Relaxed surfaces of VTi4Sn3 (P-31m)

Miller indices refer to the conventional cell with roughly a = 8.0 Å, c = 5.4 Å. A slab's termination, or an adsorbate's site, needn't be the most stable one. Unless it was free, the lattice is the bulk crystal's, which may come from another functional.

A (0001) slab (12 Sn, 16 Ti and 4 V atoms, net moment 11.1 μB), relaxed in RPBE:
32
Lattice="8.0895 0 0 -4.0448 7.0057 0 0 0 25.5325" pbc="T T F"
Ti 4.045 2.335 7.613
Sn -1.472 2.909 8.472
Sn 2.262 4.276 8.472
Sn -0.789 6.826 8.472
Ti 6.202 0.113 8.948
Ti 1.041 1.578 8.948
Ti 4.891 5.315 8.948
V 4.045 2.335 10.016
V 0 4.67 10.076
Ti 1.944 0.003 11.295
Ti 7.115 1.682 11.295
Ti 3.076 5.321 11.295
Sn 4.876 -0.001 11.422
Sn 1.606 2.784 11.422
Sn -2.437 4.223 11.422
Ti 4.045 2.335 12.751
Ti 0 4.67 12.782
Sn 3.214 0.001 14.11
Sn -1.608 2.783 14.11
Sn 2.438 4.222 14.11
Ti 0.969 1.685 14.237
Ti -3.07 5.324 14.237
Ti 2.101 7.002 14.237
V 4.045 2.335 15.457
V 0 4.67 15.516
Ti -0.846 1.691 16.584
Ti 3.003 5.427 16.584
Ti -2.157 6.893 16.584
Sn 4.834 0.179 17.061
Sn 1.783 2.73 17.061
Sn 5.517 4.097 17.061
Ti 0 4.67 17.92

A (0001) slab with Cl added as an adsorbate (1 Cl, 12 Sn, 16 Ti and 4 V atoms, net moment 9.5 μB), relaxed in RPBE with the first 23 atoms held:
33
Lattice="8.0895 0 0 -4.0448 7.0057 0 0 0 25.5325" pbc="T T F"
Ti 4.045 2.335 6.363
Sn -1.472 2.909 7.222
Sn 2.262 4.276 7.222
Sn -0.789 6.826 7.222
Ti 6.202 0.113 7.698
Ti 1.041 1.578 7.698
Ti 4.891 5.315 7.698
V 4.045 2.335 8.766
V 0 4.67 8.826
Ti 1.944 0.003 10.045
Ti 7.115 1.682 10.045
Ti 3.076 5.321 10.045
Sn 4.876 -0.001 10.172
Sn 1.606 2.784 10.172
Sn -2.437 4.223 10.172
Ti 4.045 2.335 11.501
Ti 0 4.67 11.532
Sn 3.214 0.001 12.86
Sn -1.608 2.783 12.86
Sn 2.438 4.222 12.86
Ti 0.969 1.685 12.987
Ti -3.07 5.324 12.987
Ti 2.101 7.002 12.987
V 4.045 2.335 14.183
V 0 4.671 14.242
Ti -0.844 1.714 15.376
Ti 2.983 5.42 15.375
Ti -2.141 6.881 15.375
Sn 4.779 0.168 15.738
Sn 1.801 2.783 15.737
Sn 5.554 4.056 15.738
Ti 0 4.67 16.654
Cl 0 0.001 17.046

A (0001) slab with Cl added as an adsorbate (1 Cl, 12 Sn, 16 Ti and 4 V atoms, net moment 11.3 μB), relaxed in RPBE with the first 23 atoms held:
33
Lattice="8.0895 0 0 -4.0448 7.0057 0 0 0 25.5325" pbc="T T F"
Ti 4.045 2.335 6.363
Sn -1.472 2.909 7.222
Sn 2.262 4.276 7.222
Sn -0.789 6.826 7.222
Ti 6.202 0.113 7.698
Ti 1.041 1.578 7.698
Ti 4.891 5.315 7.698
V 4.045 2.335 8.766
V 0 4.67 8.826
Ti 1.944 0.003 10.045
Ti 7.115 1.682 10.045
Ti 3.076 5.321 10.045
Sn 4.876 -0.001 10.172
Sn 1.606 2.784 10.172
Sn -2.437 4.223 10.172
Ti 4.045 2.335 11.501
Ti 0 4.67 11.532
Sn 3.214 0.001 12.86
Sn -1.608 2.783 12.86
Sn 2.438 4.222 12.86
Ti 0.969 1.685 12.987
Ti -3.07 5.324 12.987
Ti 2.101 7.002 12.987
V 0 4.67 14.211
V 4.045 2.335 14.253
Ti -0.877 1.651 15.336
Ti 3.051 5.419 15.337
Ti -2.175 6.939 15.336
Sn 4.83 0.1 15.787
Sn 1.715 2.772 15.786
Sn 5.588 4.134 15.788
Ti 0.001 4.671 16.959
Cl 0.024 4.669 19.204

A (0001) slab with OH added as an adsorbate (1 H, 1 O, 12 Sn, 16 Ti and 4 V atoms, net moment 8.2 μB), relaxed in RPBE with the first 23 atoms held:
34
Lattice="8.0895 0 0 -4.0448 7.0057 0 0 0 25.5325" pbc="T T F"
Ti 4.045 2.335 6.363
Sn -1.472 2.909 7.222
Sn 2.262 4.276 7.222
Sn -0.789 6.826 7.222
Ti 6.202 0.113 7.698
Ti 1.041 1.578 7.698
Ti 4.891 5.315 7.698
V 4.045 2.335 8.766
V 0 4.67 8.826
Ti 1.944 0.003 10.045
Ti 7.115 1.682 10.045
Ti 3.076 5.321 10.045
Sn 4.876 -0.001 10.172
Sn 1.606 2.784 10.172
Sn -2.437 4.223 10.172
Ti 4.045 2.335 11.501
Ti 0 4.67 11.532
Sn 3.214 0.001 12.86
Sn -1.608 2.783 12.86
Sn 2.438 4.222 12.86
Ti 0.969 1.685 12.987
Ti -3.07 5.324 12.987
Ti 2.101 7.002 12.987
V 4.045 2.335 14.185
V -0.001 4.671 14.223
Ti -0.832 1.627 15.333
Ti 3.05 5.472 15.334
Ti -2.222 6.913 15.331
Sn 4.747 0.166 15.766
Sn 1.814 2.811 15.766
Sn 5.572 4.03 15.766
O 8.087 0 16.386
Ti 0 4.67 16.627
H 0.001 0.004 17.357
